Relaxed structures from a DFT study of interstitial F at the C core of the basal 90° Shockley partial in SiC (P63mc)

They can include metastable forms and reference structures, such as a clean host or a free molecule. Learned potentials proposed many of the starting structures, and made any amorphous part.

The defect in the dipole's cell (C448FSi448, charge -3), relaxed in r2SCAN:
897
Lattice="19.5304 -20.1947 -1.4829 17.7455 20.1947 1.5496 0 0 12.3107" pbc="T T T"
C 6.971 -3.033 -0.156
Si 6.922 -4.877 -0.06
C 19.108 -17.975 0.024
Si 20.907 -17.357 0.019
C 20.994 -15.457 0.027
C 15.698 -15.423 0.028
Si 17.469 -14.805 0.03
Si 22.788 -14.833 0.024
C 17.505 -12.908 0.034
C 22.822 -12.924 0.037
Si 15.74 -12.278 0.033
Si 21.049 -12.29 0.037
Si 26.396 -12.311 0.044
C 10.43 -10.414 0.025
C 15.738 -10.395 0.037
C 21.056 -10.393 0.042
C 26.404 -10.392 0.049
Si 13.963 -9.777 0.034
Si 19.275 -9.762 0.041
Si 24.623 -9.744 0.046
C 8.646 -7.95 0.001
C 13.939 -7.897 0.04
C 19.251 -7.865 0.047
Si 10.411 -7.335 0.031
Si 15.695 -7.258 0.046
Si 21.024 -7.23 0.05
C 10.395 -5.477 0.046
C 33.737 -2.814 0.042
C 28.17 -2.585 0.043
Si 5.256 -2.381 -0.018
Si 31.967 -2.141 0.04
C 24.617 -7.828 0.051
C 29.972 -7.817 0.056
Si 26.401 -7.166 0.053
C 15.643 -5.374 0.057
C 20.967 -5.341 0.056
C 26.383 -5.25 0.056
C 31.811 -5.315 0.052
Si 12.122 -4.791 0.05
Si 17.392 -4.728 0.059
Si 22.738 -4.688 0.058
Si 28.179 -4.551 0.05
C 12.057 -2.901 0.075
C 17.279 -2.836 0.07
C 22.615 -2.8 0.064
Si 10.288 -2.304 0.061
Si 15.487 -2.217 0.08
Si 20.794 -2.186 0.064
Si 26.209 -2.052 0.065
C 15.275 -0.331 0.103
C 20.56 -0.305 0.068
C 25.783 -0.224 0.094
Si 13.459 0.287 0.136
Si 18.769 0.32 0.073
Si 24.026 0.358 0.073
C 5.573 -0.59 0.239
C 10.047 -0.42 0.158
C 7.138 -0.531 0.938
Si 7.689 -2.346 1.393
Si 6.843 2.745 1.432
Si 7.764 -7.344 1.533
C 7.762 -5.485 1.51
C 4.373 -2.967 1.524
Si 2.673 -2.248 1.511
C 2.836 -0.347 1.516
C 29.664 -0.183 1.537
Si 4.621 0.242 1.547
C 4.954 2.145 1.48
C 6.842 4.671 1.492
Si 8.647 5.298 1.544
C 8.646 7.231 1.548
Si 10.432 10.45 1.544
C 15.795 12.306 1.544
C 21.093 12.266 1.546
Si 17.578 12.924 1.543
Si 22.865 12.869 1.542
Si 12.24 12.983 1.541
C 22.891 14.737 1.528
C 17.634 14.813 1.534
Si 19.423 15.433 1.53
Si 14.094 15.488 1.533
C 19.537 17.326 1.515
Si 17.801 17.988 1.519
Si 18.249 -17.339 1.564
C 23.668 -15.478 1.559
C 18.337 -15.443 1.568
Si 14.837 -14.78 1.567
Si 20.119 -14.819 1.567
C 14.861 -12.892 1.571
C 20.158 -12.916 1.574
C 25.497 -12.947 1.577
Si 13.093 -12.273 1.568
Si 18.388 -12.286 1.574
Si 23.72 -12.298 1.576
C 13.087 -10.402 1.57
C 18.391 -10.395 1.579
C 23.73 -10.39 1.584
Si 11.311 -9.8 1.564
Si 16.615 -9.765 1.577
Si 21.946 -9.756 1.583
Si 27.294 -9.739 1.591
C 11.297 -7.933 1.564
C 16.588 -7.875 1.583
C 21.929 -7.852 1.588
C 27.297 -7.813 1.592
Si 13.048 -7.286 1.575
Si 18.353 -7.243 1.587
Si 23.709 -7.205 1.59
Si 29.079 -7.156 1.594
C 13.008 -5.408 1.586
C 18.294 -5.356 1.595
C 23.664 -5.311 1.595
C 29.091 -5.227 1.59
Si 9.498 -4.832 1.558
Si 14.744 -4.746 1.595
Si 20.054 -4.713 1.596
Si 25.446 -4.634 1.597
Si 30.922 -4.649 1.589
C 9.455 -2.939 1.58
C 14.64 -2.853 1.612
C 19.931 -2.822 1.603
C 31.003 -2.756 1.582
C 25.343 -2.745 1.603
Si 12.851 -2.245 1.622
Si 18.127 -2.201 1.608
Si 34.664 -2.186 1.579
Si 23.485 -2.148 1.603
Si 29.21 -2.02 1.574
C 17.918 -0.316 1.616
C 23.185 -0.28 1.611
C 34.885 -0.294 1.57
Si 16.114 0.31 1.633
Si 21.409 0.334 1.606
Si 36.679 0.325 1.569
Si 31.422 0.382 1.56
Si 26.647 0.51 1.643
C 10.552 2.133 1.619
C 15.947 2.205 1.609
C 21.248 2.228 1.595
C 31.597 2.277 1.57
C 26.432 2.382 1.593
Si 12.333 2.787 1.616
Si 17.71 2.836 1.599
Si 22.994 2.867 1.593
Si 33.363 2.879 1.574
Si 28.169 3.004 1.572
C 12.261 4.691 1.581
C 17.623 4.726 1.583
C 22.926 4.756 1.582
C 28.184 4.866 1.574
Si 14.039 5.341 1.582
Si 19.389 5.36 1.58
Si 24.675 5.417 1.58
Si 29.951 5.444 1.576
C 14.004 7.248 1.567
C 19.345 7.253 1.569
C 24.648 7.294 1.572
C 29.958 7.32 1.578
Si 12.217 7.879 1.563
Si 17.566 7.876 1.567
Si 22.876 7.884 1.569
Si 28.183 7.917 1.575
C 12.212 9.789 1.553
C 17.551 9.765 1.556
C 22.858 9.757 1.56
Si 15.777 10.407 1.554
Si 21.089 10.383 1.556
Si 26.399 10.379 1.563
C 12.568 -0.365 1.692
Si 10.684 0.229 1.74
Si 7.165 0.209 2.741
Si 6.9 -4.864 3.04
C 6.934 -3.005 2.986
Si 5.248 -2.289 3.047
C 7.651 2.088 2.983
C 2.242 2.202 3.041
Si 4.067 2.813 3.023
Si 5.943 5.325 3.036
C 19.109 -17.974 3.105
Si 20.908 -17.353 3.102
C 20.994 -15.456 3.106
C 15.698 -15.423 3.106
Si 17.469 -14.806 3.108
Si 22.787 -14.835 3.104
C 17.505 -12.908 3.112
C 22.823 -12.925 3.114
Si 15.74 -12.278 3.111
Si 21.049 -12.291 3.114
Si 26.394 -12.313 3.123
C 10.429 -10.414 3.1
C 15.737 -10.395 3.114
C 21.056 -10.394 3.12
C 26.403 -10.394 3.127
Si 13.962 -9.776 3.109
Si 19.276 -9.762 3.119
Si 24.623 -9.745 3.124
C 8.644 -7.948 3.076
C 13.938 -7.894 3.112
C 19.251 -7.865 3.124
C 24.617 -7.829 3.129
C 29.972 -7.819 3.134
Si 10.407 -7.328 3.091
Si 15.694 -7.256 3.121
Si 21.024 -7.23 3.127
Si 26.401 -7.166 3.131
C 10.385 -5.464 3.091
C 15.639 -5.372 3.13
C 20.967 -5.341 3.133
C 26.384 -5.251 3.134
C 31.81 -5.315 3.13
Si 12.119 -4.796 3.122
Si 17.389 -4.726 3.134
Si 22.739 -4.688 3.135
Si 28.18 -4.551 3.128
C 12.045 -2.912 3.146
C 17.271 -2.835 3.144
C 22.615 -2.8 3.141
C 33.736 -2.814 3.122
C 28.171 -2.585 3.121
Si 20.794 -2.186 3.141
Si 26.209 -2.052 3.143
Si 31.966 -2.141 3.118
C 5.41 -0.389 3.085
C 20.561 -0.305 3.146
C 32.259 -0.261 3.102
Si 2.02 0.308 3.054
Si 18.77 0.321 3.149
Si 34.039 0.346 3.11
Si 28.8 0.532 3.067
C 18.609 2.214 3.138
C 34.214 2.239 3.113
C 23.863 2.255 3.133
C 29.014 2.399 3.107
Si 9.536 2.677 3.111
Si 15.031 2.82 3.146
Si 20.364 2.847 3.133
Si 25.579 2.947 3.13
Si 30.767 2.934 3.11
C 9.53 4.624 3.101
C 14.948 4.713 3.123
C 20.282 4.735 3.121
C 25.552 4.822 3.12
C 30.82 4.817 3.114
Si 11.327 5.298 3.11
Si 16.72 5.352 3.12
Si 22.041 5.373 3.119
Si 27.308 5.455 3.114
C 11.317 7.225 3.098
C 16.678 7.251 3.108
C 22 7.261 3.109
C 27.299 7.323 3.113
Si 9.536 7.873 3.088
Si 14.893 7.875 3.105
Si 20.226 7.874 3.107
Si 25.525 7.904 3.11
C 9.541 9.795 3.082
C 14.885 9.773 3.094
C 20.207 9.756 3.097
C 25.514 9.769 3.102
Si 13.107 10.424 3.09
Si 18.437 10.393 3.094
Si 23.741 10.377 3.097
C 13.125 12.331 3.082
C 18.447 12.284 3.084
C 23.738 12.25 3.086
Si 14.916 12.945 3.082
Si 20.221 12.894 3.083
C 14.97 14.838 3.074
C 20.261 14.772 3.074
Si 22.038 15.365 3.079
Si 16.769 15.46 3.072
C 16.887 17.355 3.063
Si 10.272 -2.353 3.16
Si 15.475 -2.215 3.151
C 15.248 -0.33 3.173
C 25.784 -0.224 3.171
Si 13.417 0.282 3.21
Si 24.028 0.358 3.151
C 13.261 2.178 3.16
C 9.829 -0.525 3.403
C 8.23 -0.561 4.039
Si 7.851 -2.39 4.473
Si 6.765 2.767 4.53
Si 18.251 -17.338 4.646
C 23.664 -15.472 4.645
C 18.339 -15.443 4.647
Si 14.836 -14.779 4.645
Si 20.121 -14.819 4.649
C 14.861 -12.892 4.648
Si 13.093 -12.273 4.645
C 13.087 -10.401 4.646
Si 11.31 -9.799 4.637
C 11.293 -7.929 4.632
Si 7.763 -7.351 4.611
Si 13.048 -7.29 4.648
C 7.768 -5.495 4.588
Si 9.526 -4.895 4.645
C 4.39 -2.908 4.59
Si 2.675 -2.229 4.595
C 2.856 -0.33 4.598
C 29.664 -0.183 4.616
Si 4.656 0.29 4.591
Si 31.423 0.382 4.639
C 4.919 2.181 4.574
C 31.597 2.277 4.649
Si 28.169 3.004 4.649
C 6.822 4.679 4.579
Si 8.631 5.285 4.627
C 8.643 7.222 4.626
C 13.998 7.241 4.643
C 19.344 7.252 4.647
C 24.648 7.294 4.65
Si 12.209 7.868 4.637
Si 17.565 7.875 4.645
Si 22.876 7.884 4.647
C 12.209 9.781 4.628
C 17.551 9.764 4.635
C 22.858 9.757 4.637
Si 10.431 10.447 4.621
Si 15.777 10.406 4.631
Si 21.089 10.382 4.635
Si 26.399 10.38 4.639
C 15.795 12.305 4.622
C 21.092 12.264 4.624
Si 17.577 12.923 4.622
Si 22.864 12.863 4.626
Si 12.239 12.983 4.618
C 22.887 14.726 4.617
C 17.63 14.813 4.614
Si 19.417 15.433 4.612
Si 14.093 15.488 4.612
C 19.524 17.328 4.606
Si 17.788 17.987 4.605
C 17.973 19.883 4.603
C 20.159 -12.916 4.653
C 25.495 -12.942 4.658
Si 18.389 -12.286 4.652
Si 23.719 -12.297 4.656
C 18.391 -10.395 4.656
C 23.729 -10.39 4.662
Si 16.615 -9.766 4.654
Si 21.946 -9.756 4.661
Si 27.294 -9.74 4.668
C 16.587 -7.875 4.658
C 21.929 -7.852 4.665
C 27.297 -7.814 4.67
Si 18.352 -7.243 4.663
Si 23.709 -7.205 4.668
Si 29.078 -7.156 4.671
C 13.008 -5.415 4.658
C 18.293 -5.356 4.67
C 23.664 -5.311 4.673
C 29.091 -5.227 4.668
Si 14.744 -4.748 4.669
Si 20.054 -4.713 4.673
Si 25.446 -4.634 4.674
Si 30.922 -4.648 4.667
C 9.535 -3.061 4.682
C 14.638 -2.856 4.685
C 19.93 -2.823 4.679
C 31.003 -2.756 4.66
C 25.344 -2.745 4.681
Si 12.848 -2.255 4.696
Si 18.125 -2.201 4.681
Si 34.66 -2.185 4.661
Si 23.486 -2.148 4.68
Si 29.21 -2.02 4.652
C 17.915 -0.317 4.688
C 23.186 -0.28 4.688
C 34.878 -0.293 4.655
Si 16.108 0.309 4.701
Si 21.411 0.334 4.683
Si 36.668 0.328 4.66
Si 26.647 0.51 4.722
C 10.51 2.094 4.686
C 15.948 2.203 4.684
C 21.249 2.228 4.672
C 26.432 2.382 4.67
Si 12.308 2.771 4.684
Si 17.71 2.835 4.675
Si 22.995 2.867 4.67
Si 33.363 2.878 4.653
C 12.244 4.676 4.656
C 17.623 4.725 4.66
C 22.926 4.756 4.66
C 28.184 4.866 4.651
Si 14.028 5.333 4.656
Si 19.389 5.36 4.658
Si 24.675 5.417 4.658
Si 29.951 5.444 4.653
C 29.958 7.321 4.655
Si 28.183 7.917 4.652
C 12.555 -0.373 4.768
Si 10.672 0.194 4.868
Si 7.453 0.21 5.796
C 5.588 -0.369 6.042
C 7.682 2.106 6.041
Si 6.925 -4.853 6.115
C 6.998 -2.979 6.052
Si 5.312 -2.264 6.095
Si 2.04 0.314 6.136
Si 28.799 0.532 6.144
C 2.24 2.208 6.127
Si 4.057 2.824 6.121
Si 5.937 5.334 6.125
Si 22.048 15.398 6.149
C 16.883 17.355 6.147
C 19.112 -17.973 6.186
Si 20.912 -17.355 6.189
C 20.996 -15.456 6.189
C 15.698 -15.422 6.183
Si 17.469 -14.804 6.186
Si 22.79 -14.834 6.19
C 17.505 -12.908 6.19
C 22.823 -12.924 6.195
Si 15.74 -12.278 6.188
Si 21.049 -12.291 6.194
Si 26.395 -12.313 6.204
C 10.431 -10.414 6.176
C 15.738 -10.395 6.191
C 21.056 -10.393 6.198
C 26.403 -10.394 6.205
Si 13.962 -9.778 6.186
Si 19.275 -9.762 6.197
Si 24.623 -9.745 6.203
C 8.646 -7.954 6.153
C 13.938 -7.898 6.188
C 19.25 -7.865 6.202
C 24.617 -7.829 6.206
C 29.972 -7.818 6.211
Si 10.415 -7.35 6.175
Si 15.694 -7.258 6.197
Si 21.024 -7.23 6.205
Si 26.401 -7.166 6.209
C 10.403 -5.499 6.182
C 15.641 -5.375 6.205
C 20.966 -5.341 6.21
C 26.383 -5.25 6.212
C 31.81 -5.315 6.208
Si 12.133 -4.815 6.204
Si 17.39 -4.728 6.21
Si 22.738 -4.689 6.212
Si 28.179 -4.552 6.206
C 12.079 -2.932 6.232
C 17.275 -2.836 6.218
C 22.615 -2.8 6.218
C 33.735 -2.813 6.202
C 28.17 -2.585 6.199
Si 15.48 -2.218 6.223
Si 20.794 -2.186 6.217
Si 26.209 -2.052 6.22
Si 31.966 -2.141 6.197
C 15.257 -0.333 6.243
C 20.562 -0.305 6.22
C 32.259 -0.261 6.183
C 25.784 -0.224 6.249
Si 18.772 0.32 6.222
Si 34.04 0.346 6.194
Si 24.027 0.357 6.229
C 13.256 2.172 6.226
C 18.611 2.214 6.213
C 34.215 2.24 6.193
C 23.863 2.255 6.211
C 29.013 2.399 6.184
Si 9.549 2.688 6.189
Si 15.028 2.818 6.216
Si 20.365 2.846 6.21
Si 25.579 2.947 6.208
Si 30.766 2.934 6.188
C 9.535 4.627 6.18
C 14.944 4.711 6.197
C 20.282 4.734 6.198
C 25.552 4.822 6.198
C 30.82 4.817 6.192
Si 11.327 5.298 6.189
Si 16.719 5.351 6.196
Si 22.041 5.373 6.196
Si 27.308 5.455 6.191
C 11.317 7.224 6.177
C 16.677 7.25 6.185
C 22.001 7.261 6.187
C 27.3 7.323 6.19
Si 9.536 7.871 6.165
Si 14.891 7.873 6.181
Si 20.226 7.875 6.185
Si 25.526 7.903 6.187
C 9.54 9.794 6.159
C 14.884 9.772 6.171
C 20.208 9.757 6.176
C 25.514 9.768 6.179
Si 13.106 10.421 6.165
Si 18.439 10.396 6.172
Si 23.741 10.374 6.176
C 23.738 12.245 6.165
C 13.124 12.33 6.158
C 18.451 12.289 6.162
Si 14.915 12.945 6.159
Si 20.227 12.903 6.161
C 14.969 14.837 6.153
C 20.271 14.787 6.153
Si 16.767 15.46 6.153
Si 10.313 -2.399 6.25
Si 13.429 0.277 6.279
C 9.903 -0.567 6.514
C 8.327 -0.556 7.188
C 4.426 -2.898 7.642
Si 7.892 -2.381 7.566
C 2.93 -0.33 7.649
Si 4.762 0.276 7.619
C 4.951 2.175 7.647
Si 6.794 2.769 7.61
Si 18.25 -17.336 7.722
C 18.337 -15.441 7.725
Si 14.836 -14.779 7.723
Si 20.12 -14.818 7.726
C 14.862 -12.892 7.726
C 20.158 -12.916 7.731
C 25.499 -12.948 7.738
Si 13.094 -12.274 7.723
Si 18.388 -12.286 7.73
Si 23.722 -12.299 7.735
C 13.09 -10.403 7.725
C 18.391 -10.395 7.734
C 23.73 -10.391 7.74
Si 11.313 -9.806 7.718
Si 16.614 -9.766 7.732
Si 21.947 -9.756 7.738
Si 27.294 -9.738 7.746
C 11.3 -7.941 7.716
C 16.586 -7.875 7.737
C 21.929 -7.852 7.743
C 27.297 -7.812 7.747
Si 7.766 -7.353 7.688
Si 13.052 -7.299 7.728
Si 18.351 -7.244 7.741
Si 23.708 -7.205 7.746
Si 29.078 -7.156 7.748
C 7.776 -5.497 7.665
C 13.019 -5.428 7.737
C 18.293 -5.357 7.748
C 29.091 -5.227 7.746
Si 9.539 -4.913 7.727
Si 14.752 -4.754 7.748
Si 30.922 -4.648 7.745
C 31.002 -2.756 7.738
Si 2.706 -2.225 7.661
Si 34.665 -2.184 7.74
Si 29.209 -2.02 7.73
C 34.89 -0.292 7.736
C 29.662 -0.183 7.693
Si 36.688 0.328 7.744
Si 31.42 0.382 7.717
C 31.596 2.277 7.726
C 26.432 2.382 7.748
Si 17.712 2.836 7.749
Si 22.994 2.867 7.748
Si 33.362 2.88 7.73
Si 28.169 3.004 7.727
C 6.831 4.681 7.655
C 12.251 4.678 7.733
C 17.624 4.725 7.736
C 22.926 4.756 7.737
C 28.184 4.866 7.729
Si 8.637 5.292 7.707
Si 14.032 5.335 7.732
Si 19.39 5.36 7.734
Si 24.675 5.417 7.735
Si 29.952 5.444 7.731
C 8.645 7.226 7.704
C 14 7.243 7.721
C 19.345 7.253 7.724
C 24.648 7.293 7.727
C 29.959 7.321 7.733
Si 12.211 7.871 7.714
Si 17.566 7.876 7.721
Si 22.876 7.883 7.725
Si 28.183 7.917 7.729
C 12.21 9.784 7.704
C 17.552 9.766 7.712
C 22.858 9.756 7.716
Si 10.432 10.449 7.697
Si 15.778 10.407 7.707
Si 21.091 10.386 7.712
Si 26.399 10.376 7.717
C 15.797 12.307 7.699
C 21.097 12.272 7.701
Si 17.579 12.926 7.699
Si 22.87 12.875 7.699
Si 12.24 12.983 7.695
C 22.902 14.747 7.685
C 17.634 14.816 7.692
Si 19.422 15.44 7.69
Si 14.093 15.488 7.691
C 19.532 17.334 7.685
Si 17.794 17.99 7.686
C 17.986 19.885 7.684
C 23.663 -5.311 7.75
Si 20.054 -4.714 7.75
Si 25.445 -4.634 7.752
C 9.564 -3.084 7.769
C 14.661 -2.862 7.763
C 19.932 -2.823 7.756
C 25.343 -2.745 7.759
Si 12.88 -2.264 7.777
Si 18.128 -2.203 7.757
Si 23.485 -2.149 7.758
C 12.611 -0.379 7.843
C 17.924 -0.318 7.761
C 23.184 -0.28 7.766
Si 16.124 0.308 7.77
Si 21.408 0.333 7.76
Si 26.645 0.51 7.8
C 10.534 2.083 7.756
C 15.952 2.203 7.754
C 21.248 2.227 7.75
Si 12.32 2.772 7.756
Si 10.747 0.171 7.954
Si 7.548 0.214 8.893
C 7.016 -2.981 9.124
C 5.636 -0.403 9.094
C 7.734 2.13 9.103
C 8.649 -7.959 9.229
Si 6.935 -4.854 9.194
Si 5.33 -2.27 9.164
Si 2.121 0.304 9.221
Si 28.798 0.532 9.223
C 2.26 2.201 9.205
Si 4.081 2.805 9.21
C 4.145 4.714 9.207
Si 5.951 5.32 9.212
Si 9.54 7.877 9.242
C 9.542 9.798 9.236
C 14.885 9.775 9.247
Si 13.108 10.425 9.241
Si 18.44 10.398 9.249
C 23.74 12.248 9.24
C 13.126 12.333 9.235
C 18.455 12.292 9.239
Si 14.917 12.947 9.236
Si 20.231 12.908 9.238
C 14.971 14.839 9.23
C 20.282 14.794 9.227
Si 22.063 15.408 9.217
Si 16.77 15.462 9.23
C 16.888 17.357 9.225
C 19.112 -17.973 9.258
Si 20.913 -17.357 9.258
C 20.996 -15.457 9.262
C 15.697 -15.422 9.261
Si 17.468 -14.804 9.263
Si 22.792 -14.838 9.263
C 17.505 -12.908 9.268
C 22.823 -12.926 9.271
Si 15.739 -12.278 9.266
Si 21.05 -12.291 9.27
Si 26.398 -12.31 9.28
C 10.433 -10.416 9.257
C 15.738 -10.395 9.27
C 21.056 -10.394 9.275
C 26.404 -10.391 9.283
Si 13.962 -9.778 9.267
Si 19.275 -9.762 9.274
Si 24.624 -9.744 9.28
C 13.938 -7.897 9.272
C 19.25 -7.865 9.28
C 24.617 -7.828 9.284
C 29.972 -7.817 9.288
Si 10.418 -7.354 9.256
Si 15.694 -7.259 9.277
Si 21.023 -7.23 9.282
Si 26.401 -7.165 9.286
C 10.412 -5.505 9.266
C 15.643 -5.376 9.287
C 20.966 -5.341 9.288
C 31.81 -5.315 9.285
C 26.383 -5.25 9.289
Si 12.147 -4.827 9.283
Si 17.393 -4.729 9.29
Si 22.738 -4.688 9.29
Si 28.179 -4.551 9.283
C 12.119 -2.955 9.309
C 17.282 -2.838 9.299
C 22.614 -2.8 9.296
C 33.735 -2.814 9.278
C 28.17 -2.585 9.277
Si 10.368 -2.428 9.324
Si 15.493 -2.22 9.305
Si 20.793 -2.186 9.296
Si 26.208 -2.052 9.298
Si 31.966 -2.141 9.274
C 15.294 -0.334 9.314
C 20.56 -0.306 9.3
C 32.258 -0.26 9.258
C 25.782 -0.224 9.327
Si 13.492 0.284 9.34
Si 18.769 0.319 9.302
Si 34.039 0.347 9.268
Si 24.026 0.357 9.307
C 13.279 2.179 9.296
C 18.608 2.213 9.292
C 34.213 2.241 9.269
C 23.862 2.255 9.289
C 29.013 2.399 9.262
Si 9.581 2.707 9.255
Si 15.042 2.824 9.29
Si 20.363 2.846 9.288
Si 25.578 2.947 9.286
Si 30.765 2.934 9.265
C 9.552 4.643 9.255
C 14.953 4.717 9.273
C 20.281 4.734 9.276
C 25.551 4.823 9.276
C 30.82 4.817 9.269
Si 11.339 5.31 9.266
Si 16.724 5.355 9.272
Si 22.04 5.373 9.274
Si 27.308 5.455 9.269
C 11.323 7.233 9.255
C 16.68 7.253 9.261
C 22 7.261 9.265
C 27.3 7.324 9.268
Si 14.895 7.878 9.257
Si 20.227 7.876 9.262
Si 25.525 7.902 9.265
C 20.209 9.759 9.252
C 25.514 9.766 9.256
Si 23.741 10.376 9.252
C 10.044 -0.608 9.567
C 8.568 -0.562 10.184
Si 7.911 -2.37 10.627
C 7.782 -5.513 10.736
C 4.415 -2.914 10.71
Si 2.711 -2.224 10.74
C 4.957 2.191 10.747
Si 6.861 2.727 10.722
C 6.857 4.671 10.743
Si 18.25 -17.338 10.796
C 18.337 -15.443 10.801
Si 14.836 -14.78 10.8
Si 20.119 -14.819 10.801
C 14.861 -12.892 10.804
C 20.158 -12.916 10.807
C 25.499 -12.945 10.812
Si 13.093 -12.274 10.802
Si 18.388 -12.286 10.807
Si 23.722 -12.298 10.81
C 13.088 -10.402 10.804
C 18.391 -10.395 10.812
C 23.73 -10.39 10.817
Si 11.312 -9.802 10.8
Si 16.615 -9.766 10.81
Si 21.946 -9.756 10.816
Si 27.295 -9.738 10.824
C 11.296 -7.934 10.803
C 16.587 -7.875 10.816
C 21.929 -7.852 10.821
C 27.297 -7.812 10.825
Si 7.768 -7.361 10.761
Si 13.05 -7.293 10.814
Si 18.352 -7.244 10.82
Si 23.708 -7.205 10.823
Si 29.079 -7.155 10.826
C 13.016 -5.42 10.829
C 18.293 -5.357 10.828
C 23.663 -5.31 10.828
C 29.091 -5.226 10.823
Si 9.539 -4.908 10.806
Si 14.753 -4.752 10.831
Si 20.054 -4.714 10.829
Si 25.445 -4.634 10.83
Si 30.922 -4.648 10.823
C 9.568 -3.084 10.835
C 14.665 -2.862 10.848
C 19.932 -2.823 10.836
C 31.002 -2.756 10.815
C 25.343 -2.745 10.836
Si 18.129 -2.202 10.84
Si 34.666 -2.185 10.813
Si 23.484 -2.148 10.836
Si 29.209 -2.02 10.808
C 2.999 -0.342 10.761
C 17.921 -0.318 10.846
C 23.183 -0.28 10.844
C 34.89 -0.293 10.803
C 29.662 -0.183 10.771
Si 4.957 0.248 10.803
Si 21.407 0.333 10.839
Si 36.688 0.327 10.804
Si 31.42 0.382 10.794
C 10.583 2.124 10.815
C 15.948 2.204 10.838
C 21.247 2.227 10.828
C 31.596 2.277 10.803
C 26.431 2.382 10.826
Si 12.35 2.797 10.825
Si 17.711 2.836 10.83
Si 22.994 2.867 10.826
Si 33.362 2.88 10.807
Si 28.169 3.004 10.805
C 12.271 4.699 10.809
C 17.624 4.726 10.815
C 22.926 4.756 10.815
C 28.184 4.866 10.807
Si 8.653 5.304 10.784
Si 14.045 5.345 10.809
Si 19.39 5.36 10.813
Si 24.675 5.417 10.813
Si 29.952 5.444 10.809
C 8.65 7.236 10.78
C 14.007 7.251 10.797
C 19.345 7.253 10.802
C 24.648 7.294 10.805
C 29.959 7.32 10.811
Si 12.219 7.882 10.79
Si 17.566 7.877 10.799
Si 22.876 7.883 10.802
Si 28.184 7.916 10.808
C 12.213 9.791 10.78
C 17.552 9.767 10.789
C 22.858 9.757 10.792
Si 15.778 10.408 10.785
Si 21.092 10.387 10.789
Si 26.4 10.373 10.794
Si 10.433 10.451 10.775
C 15.798 12.308 10.776
C 21.099 12.272 10.778
Si 17.581 12.927 10.776
Si 22.872 12.876 10.775
Si 12.24 12.983 10.773
C 22.908 14.749 10.758
C 17.638 14.817 10.768
Si 19.428 15.443 10.764
Si 14.093 15.488 10.767
C 19.547 17.338 10.753
Si 17.81 17.991 10.759
C 18.031 19.885 10.76
Si 12.889 -2.258 10.855
C 12.703 -0.368 10.893
Si 16.119 0.309 10.859
Si 26.645 0.51 10.876
Si 10.91 0.219 10.959
F 6.75 0.619 10.975
Si 8.283 0.238 11.979
C 32.259 -0.261 12.334
Si 2.072 0.303 12.262
Si 34.041 0.346 12.341
Si 28.798 0.532 12.301
C 2.247 2.2 12.277
C 7.927 2.193 12.254
C 34.214 2.24 12.345
C 29.013 2.399 12.34
Si 4.07 2.809 12.266
Si 9.666 2.799 12.348
Si 30.766 2.934 12.343
C 4.142 4.717 12.284
C 9.597 4.701 12.331
C 30.82 4.817 12.347
Si 5.95 5.324 12.273
Si 11.364 5.341 12.343
Si 27.308 5.455 12.347
C 11.336 7.252 12.331
C 16.68 7.252 12.339
C 22 7.261 12.342
C 27.3 7.323 12.346
Si 9.544 7.878 12.32
Si 14.895 7.879 12.337
Si 20.226 7.875 12.339
Si 25.525 7.903 12.343
C 9.543 9.799 12.315
C 14.885 9.776 12.326
C 20.208 9.758 12.329
C 25.514 9.768 12.335
Si 13.108 10.425 12.321
Si 18.439 10.396 12.327
Si 23.74 10.375 12.329
C 23.739 12.247 12.317
C 13.125 12.332 12.314
C 18.452 12.289 12.317
Si 14.917 12.946 12.314
Si 20.229 12.904 12.315
C 14.971 14.838 12.307
C 20.277 14.787 12.302
Si 22.057 15.396 12.29
Si 16.771 15.461 12.305
C 16.89 17.355 12.295
C 13.265 2.182 12.388
C 18.608 2.214 12.371
C 23.862 2.255 12.366
Si 15.035 2.824 12.376
Si 20.363 2.846 12.366
Si 25.578 2.947 12.364
C 14.951 4.717 12.355
C 20.281 4.735 12.354
C 25.551 4.822 12.353
Si 16.723 5.354 12.352
Si 22.041 5.373 12.352
C 18.002 19.882 13.821
